Relaxed structures: NbAsO5

In NbAsO5, one Nb atom in 8 was replaced by Ge or Ta. All runs used one cell of 56 atoms, in which the atoms and the lattice relaxed.

NbAsO5 (P4/n), relaxed in SG4 (VASP):
{"group": "P4/n", "origin": 2, "cell": {"a": 6.619, "c": 4.046}, "sites": [["As", "2a", 0.25, 0.75, 0], ["Nb", "2c", 0.25, 0.25, 0.2889], ["O", "2c", 0.25, 0.25, 0.7287], ["O", "8g", 0.044, 0.7993, 0.764]]}

NbAsO5 (P4/n), relaxed in r2SCAN+SOC (our DFT code):
{"group": "P4/n", "origin": 2, "cell": {"a": 6.57, "c": 4.082}, "sites": [["As", "2a", 0.25, 0.75, 0], ["Nb", "2c", 0.25, 0.25, 0.2932], ["O", "2c", 0.25, 0.25, 0.7258], ["O", "8g", 0.0464, 0.8025, 0.7675]]}

NbAsO5 (P4/n), relaxed in HISS (our DFT code):
{"group": "P4/n", "origin": 2, "cell": {"a": 6.585, "c": 4.067}, "sites": [["As", "2a", 0.25, 0.75, 0], ["Nb", "2c", 0.25, 0.25, 0.2911], ["O", "2c", 0.25, 0.25, 0.7192], ["O", "8g", 0.045, 0.7869, 0.7714]]}

Ge substituting for Nb in NbAsO5 (P4/n), 1 in 8, spin-polarized, relaxed in r2SCAN (our DFT code):
{"group": "I4", "cell": {"a": 9.224, "c": 16.187}, "sites": [["As", "8c", 0.2447, 0.7538, 0.7525], ["As", "8c", 0.2497, 0.2503, 0.4996], ["Ge", "2a", 0, 0, 0.8048], ["Nb", "2a", 0, 0, 0.0745], ["Nb", "2a", 0, 0, 0.3249], ["Nb", "2a", 0, 0, 0.5736], ["Nb", "4b", 0, 0.5, 0.1769], ["Nb", "4b", 0, 0.5, 0.4266], ["O", "2a", 0, 0, 0.183], ["O", "2a", 0, 0, 0.4349], ["O", "2a", 0, 0, 0.686], ["O", "2a", 0, 0, 0.9206], ["O", "4b", 0, 0.5, 0.0673], ["O", "4b", 0, 0.5, 0.3176], ["O", "8c", 0.1101, 0.8265, 0.8089], ["O", "8c", 0.1175, 0.8225, 0.0571], ["O", "8c", 0.1181, 0.3215, 0.4414], ["O", "8c", 0.1195, 0.3224, 0.9415], ["O", "8c", 0.1201, 0.8241, 0.5591], ["O", "8c", 0.1205, 0.3233, 0.6924], ["O", "8c", 0.122, 0.3245, 0.1924], ["O", "8c", 0.1252, 0.8253, 0.3102]]}

Ge substituting for Nb in NbAsO5 (P4/n), 1 in 8, spin-polarized, relaxed in PBEsol (our DFT code):
{"group": "I4", "cell": {"a": 9.272, "c": 16.014}, "sites": [["As", "8c", 0.2445, 0.7539, 0.7528], ["As", "8c", 0.2495, 0.2501, 0.4994], ["Ge", "2a", 0, 0, 0.8059], ["Nb", "2a", 0, 0, 0.0723], ["Nb", "2a", 0, 0, 0.3234], ["Nb", "2a", 0, 0, 0.572], ["Nb", "4b", 0, 0.5, 0.1782], ["Nb", "4b", 0, 0.5, 0.4278], ["O", "2a", 0, 0, 0.1828], ["O", "2a", 0, 0, 0.4356], ["O", "2a", 0, 0, 0.6863], ["O", "2a", 0, 0, 0.9232], ["O", "4b", 0, 0.5, 0.0665], ["O", "4b", 0, 0.5, 0.3167], ["O", "8c", 0.1101, 0.826, 0.8109], ["O", "8c", 0.118, 0.824, 0.0576], ["O", "8c", 0.1183, 0.323, 0.4404], ["O", "8c", 0.1201, 0.3243, 0.9404], ["O", "8c", 0.1205, 0.8256, 0.5597], ["O", "8c", 0.1209, 0.3248, 0.6919], ["O", "8c", 0.1228, 0.3263, 0.1915], ["O", "8c", 0.1252, 0.8273, 0.3105]]}

Ge substituting for Nb in NbAsO5 (P4/n), 1 in 8, spin-polarized, relaxed in HISS (our DFT code):
{"group": "I4", "cell": {"a": 9.238, "c": 16.14}, "sites": [["As", "8c", 0.2448, 0.7534, 0.7523], ["As", "8c", 0.2497, 0.7497, 0.9998], ["Ge", "2a", 0, 0, 0.8027], ["Nb", "2a", 0, 0, 0.0751], ["Nb", "2a", 0, 0, 0.3246], ["Nb", "2a", 0, 0, 0.5732], ["Nb", "4b", 0, 0.5, 0.1772], ["Nb", "4b", 0, 0.5, 0.4268], ["O", "2a", 0, 0, 0.1823], ["O", "2a", 0, 0, 0.4334], ["O", "2a", 0, 0, 0.6845], ["O", "2a", 0, 0, 0.9194], ["O", "4b", 0, 0.5, 0.0688], ["O", "4b", 0, 0.5, 0.319], ["O", "8c", 0.1171, 0.8345, 0.8076], ["O", "8c", 0.1237, 0.8302, 0.0565], ["O", "8c", 0.1244, 0.3291, 0.4424], ["O", "8c", 0.1258, 0.33, 0.9426], ["O", "8c", 0.1262, 0.8317, 0.5582], ["O", "8c", 0.1266, 0.3308, 0.6936], ["O", "8c", 0.128, 0.3318, 0.1929], ["O", "8c", 0.1316, 0.8328, 0.3093]]}

Ta substituting for Nb in NbAsO5 (P4/n), 1 in 8, relaxed in r2SCAN (our DFT code):
{"group": "I4", "cell": {"a": 9.299, "c": 16.267}, "sites": [["As", "8c", 0.2498, 0.25, 0.75], ["As", "8c", 0.2499, 0.25, 0.5], ["Nb", "2a", 0, 0, 0.072], ["Nb", "2a", 0, 0, 0.3228], ["Nb", "2a", 0, 0, 0.5734], ["Nb", "4b", 0, 0.5, 0.177], ["Nb", "4b", 0, 0.5, 0.427], ["O", "2a", 0, 0, 0.181], ["O", "2a", 0, 0, 0.4315], ["O", "2a", 0, 0, 0.6826], ["O", "2a", 0, 0, 0.9325], ["O", "4b", 0, 0.5, 0.0683], ["O", "4b", 0, 0.5, 0.3183], ["O", "8c", 0.1218, 0.3255, 0.6918], ["O", "8c", 0.1218, 0.8262, 0.5581], ["O", "8c", 0.1219, 0.8262, 0.8081], ["O", "8c", 0.122, 0.3257, 0.4417], ["O", "8c", 0.1223, 0.3261, 0.9417], ["O", "8c", 0.1223, 0.3261, 0.1919], ["O", "8c", 0.1223, 0.8257, 0.3083], ["O", "8c", 0.1226, 0.8254, 0.0587], ["Ta", "2a", 0, 0, 0.8224]]}

Ta substituting for Nb in NbAsO5 (P4/n), 1 in 8, relaxed in PBEsol (our DFT code):
{"group": "I4", "cell": {"a": 9.34, "c": 16.119}, "sites": [["As", "8c", 0.2499, 0.75, 0], ["As", "8c", 0.25, 0.25, 0.75], ["Nb", "2a", 0, 0, 0.071], ["Nb", "2a", 0, 0, 0.3217], ["Nb", "2a", 0, 0, 0.5722], ["Nb", "4b", 0, 0.5, 0.1779], ["Nb", "4b", 0, 0.5, 0.4279], ["O", "2a", 0, 0, 0.182], ["O", "2a", 0, 0, 0.4324], ["O", "2a", 0, 0, 0.6833], ["O", "2a", 0, 0, 0.9335], ["O", "4b", 0, 0.5, 0.0674], ["O", "4b", 0, 0.5, 0.3173], ["O", "8c", 0.1227, 0.8279, 0.809], ["O", "8c", 0.1227, 0.8283, 0.5589], ["O", "8c", 0.1228, 0.3277, 0.6909], ["O", "8c", 0.123, 0.3279, 0.4409], ["O", "8c", 0.1231, 0.3281, 0.1909], ["O", "8c", 0.1232, 0.3281, 0.9409], ["O", "8c", 0.1232, 0.8279, 0.3092], ["O", "8c", 0.1236, 0.8276, 0.0596], ["Ta", "2a", 0, 0, 0.8214]]}
